Relaxed structures from a DFT study of interstitial Cu at the coherent twin boundary on (111) in CdTe (F-43m)

They can include metastable forms and reference structures, such as a clean host or a free molecule. Learned potentials proposed many of the starting structures, and made any amorphous part.

A guest at one site (Cd120CuTe120, charge +1), relaxed in r2SCAN:
241
Lattice="13.9106 -8.0313 0 0 16.0625 0 0 0 37.8799" pbc="T T T"
Te 6.957 -4.017 2.823
Te 11.589 -4.012 2.818
Te 0 0 2.815
Te 4.643 0.001 2.819
Te 9.274 0 2.819
Te 2.323 4.019 2.819
Te 6.955 4.015 2.823
Te 11.591 4.01 2.818
Te 0 8.032 2.823
Te 4.637 8.031 2.819
Te 9.269 8.032 2.819
Te 2.32 12.041 2.819
Cd 2.323 -1.341 3.73
Cd 0 2.681 3.73
Cd 11.589 6.69 3.73
Cd 9.275 -5.355 3.753
Cd 6.959 -1.34 3.753
Cd 11.592 -1.335 3.753
Cd 4.637 2.676 3.753
Cd 9.271 2.675 3.753
Cd 2.32 6.696 3.754
Cd 6.952 6.691 3.753
Cd 0 10.709 3.753
Cd 4.64 10.706 3.753
Te 9.275 -5.355 6.608
Te 2.33 -1.346 6.585
Te 6.963 -1.341 6.605
Te 11.591 -1.331 6.605
Te 0 2.69 6.584
Te 4.636 2.676 6.608
Te 9.269 2.672 6.605
Te 2.321 6.7 6.605
Te 6.948 6.691 6.605
Te 11.581 6.686 6.585
Te 0 10.71 6.608
Te 4.643 10.703 6.605
Cd 11.603 -6.699 7.488
Cd 4.647 -2.682 7.53
Cd 9.28 -2.678 7.546
Cd 2.309 1.332 7.488
Cd 6.952 1.334 7.546
Cd 11.59 1.344 7.546
Cd 9.265 5.349 7.53
Cd 0 5.365 7.53
Cd 4.631 5.353 7.546
Cd 2.321 9.376 7.546
Cd 6.96 9.365 7.546
Cd 0 13.396 7.488
Te 11.634 -6.716 10.373
Te 4.67 -2.696 10.387
Te 9.301 -2.686 10.402
Te 2.277 1.315 10.373
Te 6.933 1.32 10.402
Te 11.587 1.367 10.402
Te 4.61 5.345 10.402
Te 9.241 5.336 10.387
Te 0 5.392 10.387
Te 2.324 9.398 10.402
Te 6.978 9.351 10.402
Te 0 13.433 10.374
Cu 0 0 10.589
Cd 9.222 -5.324 11.426
Cd 2.416 -1.395 11.424
Cd 6.978 -1.354 11.371
Cd 11.594 -1.311 11.371
Cd 4.689 2.707 11.426
Cd 9.249 2.665 11.371
Cd 0 2.79 11.424
Cd 11.495 6.637 11.423
Cd 2.316 6.72 11.371
Cd 6.933 6.677 11.371
Cd 0 10.648 11.426
Cd 4.662 10.696 11.371
Te 9.292 -5.364 14.232
Te 2.325 -1.342 14.229
Te 6.965 -1.347 14.201
Te 11.595 -1.325 14.2
Te 0 2.685 14.229
Te 4.619 2.667 14.232
Te 9.261 2.673 14.2
Te 2.316 6.706 14.201
Te 6.946 6.684 14.2
Te 11.586 6.69 14.229
Te 0 10.73 14.231
Te 4.65 10.704 14.2
Cd 6.96 -4.018 15.169
Cd 11.596 -3.988 15.179
Cd 0 0 15.168
Cd 4.658 -0.016 15.179
Cd 9.274 0.001 15.169
Cd 2.315 4.043 15.179
Cd 6.95 4.013 15.169
Cd 11.567 4.006 15.178
Cd 0 8.038 15.169
Cd 4.637 8.032 15.169
Cd 9.252 8.015 15.179
Cd 2.344 12.037 15.179
Te 6.959 -4.017 17.995
Te 11.593 -4.011 18.002
Te 0 0.001 17.992
Te 4.64 -0.002 18.002
Te 9.274 0.001 17.995
Te 2.318 4.02 18.002
Te 6.952 4.015 17.995
Te 11.589 4.015 18.002
Te 0 8.036 17.995
Te 4.637 8.032 17.995
Te 9.271 8.029 18.002
Te 2.322 12.047 18.002
Cd 11.591 -6.691 18.948
Cd 2.319 1.34 18.948
Cd 0 13.385 18.948
Cd 4.642 -2.679 18.956
Cd 9.272 -2.674 18.954
Cd 6.958 1.34 18.954
Cd 11.591 1.337 18.954
Cd 0 5.361 18.956
Cd 4.638 5.357 18.954
Cd 9.269 5.352 18.956
Cd 2.32 9.368 18.954
Cd 6.953 9.371 18.954
Te 11.593 -6.692 21.777
Te 4.638 -2.677 21.783
Te 9.274 -2.676 21.782
Te 2.318 1.339 21.777
Te 6.956 1.339 21.782
Te 11.592 1.339 21.782
Te 0 5.356 21.783
Te 4.637 5.355 21.782
Te 9.273 5.354 21.783
Te 2.319 9.37 21.782
Te 6.955 9.371 21.782
Te 0 13.387 21.777
Cd 9.275 -5.354 22.73
Cd 2.318 -1.338 22.729
Cd 6.956 -1.338 22.733
Cd 11.592 -1.337 22.733
Cd 0 2.677 22.729
Cd 4.636 2.677 22.73
Cd 9.274 2.677 22.733
Cd 2.319 6.694 22.733
Cd 6.955 6.694 22.733
Cd 11.593 6.694 22.729
Cd 0 10.71 22.73
Cd 4.637 10.708 22.733
Te 9.274 -5.354 25.562
Te 2.318 -1.338 25.561
Te 6.956 -1.338 25.564
Te 11.592 -1.338 25.564
Te 0 2.677 25.561
Te 4.636 2.677 25.562
Te 9.274 2.677 25.564
Te 2.319 6.693 25.564
Te 6.955 6.693 25.564
Te 11.593 6.693 25.561
Te 0 10.709 25.562
Te 4.637 10.708 25.564
Cd 6.956 -4.016 26.513
Cd 11.593 -4.016 26.513
Cd 0 0 26.513
Cd 4.636 0 26.513
Cd 9.274 0 26.515
Cd 2.318 4.015 26.513
Cd 6.955 4.015 26.513
Cd 11.592 4.017 26.513
Cd 0 8.032 26.513
Cd 4.637 8.031 26.515
Cd 9.274 8.031 26.513
Cd 2.318 12.048 26.513
Te 6.956 -4.016 29.354
Te 11.593 -4.016 29.354
Te 0 0 29.354
Te 4.637 0 29.354
Te 9.274 0 29.356
Te 2.318 4.015 29.354
Te 6.955 4.015 29.354
Te 11.593 4.016 29.354
Te 0 8.031 29.354
Te 4.637 8.031 29.356
Te 9.274 8.031 29.354
Te 2.319 12.047 29.354
Cd 9.274 -5.354 30.296
Cd 2.319 -1.339 30.297
Cd 6.955 -1.339 30.297
Cd 11.593 -1.339 30.297
Cd 0 2.677 30.297
Cd 4.637 2.677 30.296
Cd 9.274 2.678 30.297
Cd 2.318 6.692 30.297
Cd 6.956 6.692 30.297
Cd 11.593 6.693 30.297
Cd 0 10.708 30.296
Cd 4.637 10.709 30.297
Te 9.274 -5.354 33.136
Te 2.319 -1.339 33.137
Te 6.955 -1.339 33.136
Te 11.593 -1.34 33.136
Te 0 2.677 33.137
Te 4.637 2.677 33.136
Te 9.275 2.677 33.136
Te 2.319 6.692 33.136
Te 6.956 6.693 33.136
Te 11.592 6.692 33.137
Te 0 10.708 33.136
Te 4.637 10.708 33.136
Cd 11.592 -6.693 34.073
Cd 4.637 -2.677 34.075
Cd 9.273 -2.677 34.073
Cd 2.319 1.338 34.073
Cd 6.956 1.339 34.073
Cd 11.593 1.337 34.072
Cd 0 5.354 34.075
Cd 4.638 5.354 34.073
Cd 9.274 5.354 34.075
Cd 2.319 9.369 34.073
Cd 6.955 9.37 34.073
Cd 0 13.385 34.073
Te 11.591 -6.693 36.918
Te 4.637 -2.678 36.919
Te 9.272 -2.677 36.917
Te 2.32 1.339 36.918
Te 6.957 1.339 36.917
Te 11.593 1.336 36.917
Te 0 5.354 36.919
Te 4.639 5.354 36.917
Te 9.274 5.354 36.92
Te 2.318 9.368 36.917
Te 6.955 9.371 36.917
Te 0 13.384 36.918
Cd 11.591 -4.015 37.85
Cd 0 0 37.846
Cd 4.639 0.001 37.85
Cd 2.321 4.016 37.85
Cd 11.592 4.013 37.85
Cd 9.272 8.032 37.85
Cd 2.319 12.044 37.85
Cd 6.956 -4.016 37.854
Cd 9.274 0 37.851
Cd 6.956 4.015 37.854
Cd 0 8.031 37.854
Cd 4.637 8.031 37.851

A guest at one site (Cd120CuTe120, charge +1), relaxed in r2SCAN:
241
Lattice="13.9106 -8.0313 0 0 16.0625 0 0 0 37.8799" pbc="T T T"
Te 6.955 -4.007 2.821
Te 11.594 -4.004 2.825
Te 0.003 0.011 2.833
Te 4.635 0.011 2.833
Te 9.273 0.011 2.82
Te 2.319 4.026 2.83
Te 6.955 4.028 2.825
Te 11.593 4.025 2.821
Te 0 8.045 2.821
Te 4.638 8.045 2.821
Te 9.275 8.042 2.82
Te 2.319 12.069 2.835
Cd 9.274 -5.344 3.753
Cd 2.319 -1.32 3.784
Cd 6.958 -1.33 3.752
Cd 11.593 -1.324 3.753
Cd -0.001 2.689 3.759
Cd 4.639 2.69 3.759
Cd 9.275 2.687 3.753
Cd 2.319 6.708 3.75
Cd 6.956 6.707 3.753
Cd 11.591 6.701 3.752
Cd 0.002 10.721 3.757
Cd 4.636 10.721 3.757
Te 9.274 -5.34 6.601
Te 13.891 -5.325 6.619
Te 2.319 -1.311 6.645
Te 6.957 -1.333 6.601
Te 11.587 -1.316 6.602
Te 4.658 2.706 6.619
Te 9.275 2.691 6.601
Te 2.319 6.715 6.6
Te 6.962 6.715 6.602
Te 11.591 6.699 6.602
Te 0.004 10.725 6.606
Te 4.634 10.725 6.606
Cd 9.277 -2.666 7.545
Cd 13.908 -2.638 7.536
Cd 6.971 1.337 7.54
Cd 2.32 1.393 7.467
Cd 11.595 1.36 7.545
Cd 4.641 5.393 7.537
Cd 9.271 5.365 7.544
Cd 6.954 9.391 7.545
Cd 11.577 9.369 7.54
Cd 4.647 -2.667 7.553
Cd 13.902 5.364 7.554
Cd 2.319 9.388 7.553
Te 9.273 -2.672 10.397
Te 13.908 -2.644 10.393
Te 6.979 1.317 10.396
Te 11.592 1.353 10.396
Te 13.906 5.349 10.405
Te 4.639 5.387 10.394
Te 9.275 5.36 10.397
Te 11.57 9.349 10.396
Te 2.319 9.375 10.405
Te 6.956 9.385 10.396
Te 4.642 13.38 10.405
Te 2.319 1.325 10.458
Cd 9.267 -5.342 11.345
Cd 13.822 -5.308 11.284
Cd 11.576 -1.318 11.334
Cd 4.728 2.722 11.282
Cd 9.281 2.69 11.345
Cd 6.972 6.713 11.333
Cd 6.953 -1.358 11.366
Cd 2.318 6.707 11.357
Cd 11.594 6.674 11.366
Cd 0.001 10.704 11.358
Cd 4.636 10.704 11.358
Cd 2.319 14.662 11.375
Cu 2.317 2.364 12.883
Te 9.296 -5.366 14.186
Te 6.966 -1.354 14.199
Te 11.603 -1.311 14.176
Te 0.034 2.636 14.186
Te 4.602 2.636 14.184
Te 9.251 2.665 14.186
Te 13.9 2.68 14.196
Te 2.318 6.718 14.195
Te 6.944 6.721 14.175
Te 11.581 6.677 14.199
Te 4.647 10.711 14.196
Te 2.318 14.69 14.207
Cd 11.537 -3.944 15.159
Cd 4.64 -0.069 15.173
Cd 9.271 -0.007 15.163
Cd 11.575 3.999 15.157
Cd 2.319 4.101 15.227
Cd 7.009 4.087 15.158
Cd 9.276 8.024 15.163
Cd 13.907 7.962 15.173
Cd 0.001 8.051 15.171
Cd 4.636 8.05 15.17
Cd 2.318 12.009 15.17
Cd 6.973 12.031 15.157
Te 11.612 -4.039 17.976
Te 4.64 -0.017 17.993
Te 9.284 -0.016 17.989
Te 2.318 3.998 18.019
Te 6.935 3.993 17.975
Te 11.583 4.004 17.986
Te 0.001 8.027 17.995
Te 4.636 8.027 17.995
Te 9.264 8.015 17.989
Te 13.907 8.014 17.993
Te 2.318 12.035 17.997
Te 6.964 12.035 17.986
Cd 9.287 -2.697 18.938
Cd 6.965 1.313 18.944
Cd 9.26 5.334 18.938
Cd 13.904 5.333 18.948
Cd 11.583 9.344 18.944
Cd 4.643 13.364 18.948
Cd 13.908 -2.674 18.955
Cd 2.318 1.304 18.952
Cd 11.593 1.333 18.953
Cd 4.64 5.358 18.955
Cd 2.318 9.363 18.959
Cd 6.955 9.364 18.953
Te 9.28 -2.687 21.768
Te 2.319 1.329 21.778
Te 6.957 1.331 21.771
Te 11.592 1.332 21.78
Te 0 5.346 21.78
Te 4.637 5.346 21.78
Te 9.268 5.344 21.768
Te 13.908 5.346 21.776
Te 2.319 9.363 21.785
Te 6.955 9.363 21.78
Te 11.59 9.362 21.772
Te 4.639 13.377 21.776
Cd 13.909 -5.364 22.728
Cd 6.961 -1.348 22.722
Cd 11.592 -1.345 22.732
Cd 4.639 2.667 22.728
Cd 9.274 2.671 22.73
Cd 2.319 6.686 22.733
Cd 6.956 6.687 22.732
Cd 11.587 6.683 22.722
Cd -0.001 10.702 22.734
Cd 4.638 10.702 22.734
Cd 9.274 10.702 22.73
Cd 2.319 14.712 22.729
Te 6.957 -1.343 25.555
Te 11.592 -1.343 25.562
Te 0 2.672 25.559
Te 4.637 2.672 25.559
Te 9.273 2.673 25.56
Te 2.319 6.687 25.563
Te 6.955 6.689 25.562
Te 11.59 6.688 25.555
Te -0.001 10.705 25.564
Te 4.638 10.705 25.564
Te 9.275 10.705 25.56
Te 2.319 14.719 25.56
Cd 11.593 -4.02 26.514
Cd 4.639 -0.006 26.511
Cd 9.273 -0.004 26.514
Cd 2.319 4.01 26.514
Cd 6.955 4.011 26.514
Cd 11.591 4.013 26.514
Cd 0 8.027 26.515
Cd 4.637 8.027 26.515
Cd 9.274 8.027 26.514
Cd 13.909 8.025 26.511
Cd 2.318 12.043 26.516
Cd 6.957 12.044 26.514
Te 6.956 -4.016 29.354
Te 11.593 -4.017 29.354
Te 0 -0.001 29.352
Te 4.638 -0.001 29.352
Te 9.274 -0.001 29.354
Te 2.319 4.015 29.354
Te 6.955 4.015 29.354
Te 11.592 4.015 29.354
Te 0.001 8.031 29.355
Te 4.637 8.031 29.355
Te 9.274 8.03 29.354
Te 2.319 12.047 29.355
Cd 9.275 -5.355 30.299
Cd 2.319 -1.338 30.299
Cd 6.956 -1.339 30.3
Cd 11.593 -1.339 30.299
Cd 0.001 2.675 30.299
Cd 4.637 2.675 30.299
Cd 9.273 2.676 30.299
Cd 2.319 6.692 30.301
Cd 6.956 6.692 30.299
Cd 11.593 6.692 30.3
Cd 0 10.709 30.3
Cd 4.638 10.709 30.3
Te 9.276 -5.352 33.137
Te 2.319 -1.335 33.138
Te 6.956 -1.336 33.139
Te 11.593 -1.336 33.137
Te 0.001 2.68 33.138
Te 4.637 2.68 33.138
Te 9.273 2.679 33.137
Te 2.319 6.698 33.139
Te 6.955 6.695 33.137
Te 11.592 6.696 33.139
Te 0 10.713 33.138
Te 4.637 10.713 33.138
Cd 11.594 -6.69 34.079
Cd 4.637 -2.673 34.08
Cd 9.275 -2.675 34.077
Cd 2.319 1.342 34.08
Cd 6.954 1.342 34.079
Cd 11.592 1.342 34.075
Cd 0.001 5.357 34.078
Cd 4.636 5.357 34.078
Cd 9.273 5.357 34.077
Cd 2.319 9.376 34.08
Cd 6.956 9.373 34.075
Cd 0.001 13.39 34.08
Te 11.595 -6.686 36.923
Te 4.637 -2.668 36.923
Te 9.276 -2.671 36.92
Te 2.319 1.346 36.924
Te 6.953 1.345 36.923
Te 11.592 1.345 36.918
Te 0.002 5.362 36.922
Te 4.636 5.362 36.922
Te 9.273 5.36 36.92
Te 2.319 9.383 36.924
Te 6.956 9.377 36.918
Te 0.001 13.394 36.923
Cd 6.956 -4.009 37.854
Cd 11.595 -4.009 37.857
Cd 0.003 0.008 37.864
Cd 4.635 0.008 37.864
Cd 9.274 0.007 37.853
Cd 2.319 4.022 37.861
Cd 6.954 4.023 37.857
Cd 11.592 4.022 37.854
Cd 0.001 8.04 37.854
Cd 4.637 8.04 37.854
Cd 9.275 8.038 37.853
Cd 2.319 12.06 37.866
